Relaxed structures: Fm-3m ZrC(100) on Fm-3m Au(111)

10 cells of ZrC(100) on 15 of Au(111), with [021] along [3-41]; the film is strained by +1.5% and −2.3% in the plane and +0.3% along its normal. The learned potential PET-MAD placed the film on the substrate, for up to three pairs of terminations. DFT then relaxed up to 6 Å on each side of the interface, with the rest of the substrate held and the rest of the film rigid, and the same atoms of each slab alone.

The interface (75 Au, 50 C and 50 Zr atoms), relaxed in r2SCAN+rVV10:
175
Lattice="-2.9074 10.0714 0 -10.1757 -2.5178 0 0 0 34.56" pbc="T T F"
Au -10.174 -0.842 6.581
Au -7.267 -0.842 6.581
Au -4.359 -0.842 6.581
Au -8.721 1.676 6.581
Au -5.813 1.676 6.581
Au -2.906 1.676 6.581
Au -10.174 4.194 6.581
Au -7.267 4.194 6.581
Au -4.359 4.194 6.581
Au -1.452 4.194 6.581
Au -11.628 6.712 6.581
Au -8.721 6.711 6.581
Au -5.813 6.711 6.581
Au -2.906 6.711 6.581
Au -4.359 9.229 6.581
Au -8.722 -0.004 9.009
Au -5.814 -0.004 9.009
Au -2.907 -0.004 9.009
Au -10.176 2.514 9.009
Au -7.268 2.514 9.009
Au -4.361 2.514 9.009
Au -1.454 2.514 9.009
Au -11.629 5.032 9.009
Au -8.722 5.032 9.009
Au -5.814 5.032 9.009
Au -2.907 5.032 9.009
Au -10.176 7.55 9.009
Au -7.268 7.55 9.009
Au -4.361 7.55 9.009
Au -2.907 10.067 9.009
Au -8.722 -1.679 11.38
Au -10.176 0.839 11.38
Au -7.268 0.839 11.38
Au -4.361 0.839 11.38
Au -1.454 0.839 11.38
Au -11.629 3.357 11.38
Au -8.722 3.357 11.38
Au -5.815 3.357 11.38
Au -2.907 3.357 11.38
Au -10.176 5.875 11.38
Au -7.268 5.875 11.38
Au -4.361 5.875 11.38
Au -8.722 8.393 11.38
Au -5.815 8.393 11.38
Au -2.907 8.393 11.38
Au -10.07 -1.115 13.554
Au -6.968 4.246 13.609
Au -9.945 4.587 13.644
Au -6.868 -0.519 13.721
Au -3.23 1.515 13.669
Au -8.586 1.848 13.679
Au -7.608 7.136 13.694
Au -1.449 3.687 13.818
Au -4.581 8.711 13.791
Au -2.639 6.306 13.895
Au -4.222 4.036 13.978
Au -12.011 6.427 14.081
Au -5.896 1.896 14.767
Au -4.176 -0.644 14.973
Au -5.29 6.318 14.969
Au -9.777 7.372 15.324
Au -1.511 0.765 15.612
Au -10.424 2.828 15.586
Au -8.998 0.042 15.701
Au -8.24 4.888 15.834
Au -5.469 4.094 16.648
Au -2.956 5.895 16.642
Au -6.376 -0.255 16.679
Au -3.923 1.537 16.703
Au -7.923 2.325 16.686
Au -1.41 3.227 16.68
Au -10.807 5.233 16.702
Au -7.339 7.272 16.691
Au -12.202 7.615 16.694
Au -4.645 8.379 16.687
C -9.28 -2.137 18.828
Zr -4.178 -0.868 18.835
C -6.5 -0.393 18.829
Zr -8.83 0.121 18.787
Zr -1.418 0.88 18.792
C -3.744 1.382 18.845
C -8.401 2.387 18.813
Zr -10.73 2.887 18.786
C -0.987 3.139 18.809
Zr -3.325 3.651 18.842
C -5.632 4.151 18.817
Zr -7.961 4.645 18.8
C -10.285 5.141 18.818
C -2.889 5.904 18.823
Zr -5.21 6.399 18.822
C -7.527 6.917 18.809
Zr -9.854 7.417 18.781
C -4.761 8.685 18.826
Zr -6.055 1.879 18.854
Zr -2.475 8.168 18.863
Zr -9.271 -2.146 21.122
C -4.183 -0.89 21.091
Zr -6.513 -0.391 21.124
C -8.836 0.119 21.072
C -1.421 0.875 21.082
Zr -3.741 1.379 21.138
C -6.074 1.881 21.103
Zr -8.402 2.382 21.123
C -10.726 2.885 21.075
Zr -0.984 3.14 21.123
C -3.311 3.644 21.099
Zr -5.642 4.149 21.136
C -7.968 4.651 21.076
Zr -10.291 5.153 21.12
Zr -2.874 5.904 21.135
C -5.207 6.41 21.092
Zr -7.531 6.916 21.122
C -9.854 7.417 21.072
C -2.443 8.174 21.104
Zr -4.769 8.678 21.133
C -9.273 -2.149 23.466
Zr -4.185 -0.89 23.466
C -6.511 -0.386 23.466
Zr -8.836 0.117 23.466
Zr -1.423 0.873 23.466
C -3.749 1.376 23.466
Zr -6.075 1.88 23.466
C -8.4 2.384 23.466
Zr -10.726 2.887 23.466
C -0.987 3.139 23.466
Zr -3.313 3.643 23.466
C -5.638 4.146 23.466
Zr -7.964 4.65 23.466
C -10.29 5.153 23.466
C -2.877 5.909 23.466
Zr -5.202 6.412 23.466
C -7.528 6.916 23.466
Zr -9.854 7.419 23.466
Zr -2.44 8.175 23.466
C -4.766 8.678 23.466
Zr -9.274 -2.148 25.789
C -4.187 -0.89 25.828
Zr -6.512 -0.386 25.789
C -8.839 0.117 25.828
C -1.425 0.872 25.828
Zr -3.75 1.377 25.789
C -6.077 1.88 25.828
Zr -8.402 2.384 25.789
C -10.729 2.887 25.828
Zr -0.988 3.139 25.789
C -3.315 3.642 25.828
Zr -5.64 4.146 25.789
C -7.967 4.649 25.828
Zr -10.292 5.154 25.789
Zr -2.878 5.909 25.789
C -5.205 6.412 25.828
Zr -7.53 6.916 25.789
C -9.856 7.419 25.828
C -2.443 8.174 25.828
Zr -4.768 8.678 25.789
Zr -4.188 -0.89 28.087
Zr -8.84 0.117 28.087
Zr -1.426 0.872 28.087
Zr -6.078 1.88 28.087
Zr -10.73 2.887 28.087
Zr -3.316 3.642 28.087
Zr -7.968 4.649 28.087
Zr -5.206 6.412 28.087
Zr -9.857 7.419 28.087
Zr -2.444 8.174 28.087
C -9.272 -2.151 28.163
C -6.51 -0.388 28.163
C -3.748 1.375 28.163
C -8.4 2.382 28.163
C -0.986 3.137 28.163
C -5.638 4.144 28.163
C -10.29 5.151 28.163
C -2.876 5.907 28.163
C -7.527 6.914 28.163
C -4.766 8.676 28.163

The strained slab of Fm-3m ZrC(100) alone (50 C and 50 Zr atoms), relaxed in r2SCAN+rVV10:
100
Lattice="-2.9074 10.0714 0 -10.1757 -2.5178 0 0 0 22.4" pbc="T T F"
C -9.115 -2.215 6.51
C -6.353 -0.453 6.51
C -11.005 0.554 6.51
C -3.591 1.31 6.51
C -8.243 2.317 6.51
C -5.481 4.079 6.51
C -10.133 5.086 6.51
C -2.719 5.842 6.51
C -7.371 6.849 6.51
C -4.609 8.611 6.51
Zr -4.03 -0.955 6.568
Zr -8.682 0.052 6.568
Zr -1.268 0.807 6.568
Zr -5.92 1.814 6.568
Zr -10.572 2.822 6.568
Zr -3.158 3.577 6.568
Zr -7.81 4.584 6.568
Zr -12.462 5.591 6.568
Zr -5.048 6.347 6.568
Zr -9.7 7.354 6.568
C -4.029 -0.955 8.824
C -8.681 0.052 8.824
C -1.267 0.807 8.824
C -5.919 1.814 8.824
C -10.57 2.821 8.824
C -3.157 3.577 8.824
C -7.809 4.584 8.824
C -12.46 5.591 8.824
C -5.047 6.346 8.824
C -9.698 7.353 8.824
Zr -9.117 -2.214 8.86
Zr -6.355 -0.452 8.86
Zr -11.007 0.555 8.86
Zr -3.593 1.311 8.86
Zr -8.245 2.318 8.86
Zr -5.483 4.08 8.86
Zr -10.135 5.087 8.86
Zr -2.721 5.843 8.86
Zr -7.373 6.85 8.86
Zr -4.611 8.613 8.86
C -9.117 -2.214 11.201
Zr -4.029 -0.955 11.201
C -6.355 -0.452 11.201
Zr -8.681 0.052 11.201
C -11.007 0.556 11.201
Zr -1.267 0.807 11.201
C -3.593 1.311 11.201
Zr -5.919 1.815 11.201
C -8.245 2.318 11.201
Zr -10.57 2.822 11.201
Zr -3.157 3.577 11.201
C -5.483 4.08 11.201
Zr -7.808 4.584 11.201
C -10.134 5.088 11.201
Zr -12.46 5.591 11.201
C -2.721 5.843 11.201
Zr -5.047 6.347 11.201
C -7.372 6.85 11.201
Zr -9.698 7.354 11.201
C -4.611 8.613 11.201
Zr -9.118 -2.214 13.525
Zr -6.356 -0.451 13.525
Zr -11.008 0.556 13.525
Zr -3.594 1.311 13.525
Zr -8.246 2.318 13.525
Zr -5.484 4.081 13.525
Zr -10.136 5.088 13.525
Zr -2.722 5.843 13.525
Zr -7.374 6.851 13.525
Zr -4.612 8.613 13.525
C -4.031 -0.956 13.563
C -8.683 0.052 13.563
C -1.269 0.807 13.563
C -5.921 1.814 13.563
C -10.573 2.821 13.563
C -3.159 3.577 13.563
C -7.811 4.584 13.563
C -12.463 5.591 13.563
C -5.049 6.346 13.563
C -9.701 7.353 13.563
Zr -4.032 -0.956 15.822
Zr -8.684 0.052 15.822
Zr -1.27 0.807 15.822
Zr -5.922 1.814 15.822
Zr -10.574 2.821 15.822
Zr -3.16 3.577 15.822
Zr -7.812 4.584 15.822
Zr -12.464 5.591 15.822
Zr -5.05 6.346 15.822
Zr -9.702 7.353 15.822
C -9.116 -2.216 15.898
C -6.354 -0.454 15.898
C -11.006 0.554 15.898
C -3.592 1.309 15.898
C -8.244 2.316 15.898
C -5.482 4.079 15.898
C -10.134 5.086 15.898
C -2.72 5.841 15.898
C -7.372 6.848 15.898
C -4.61 8.611 15.898
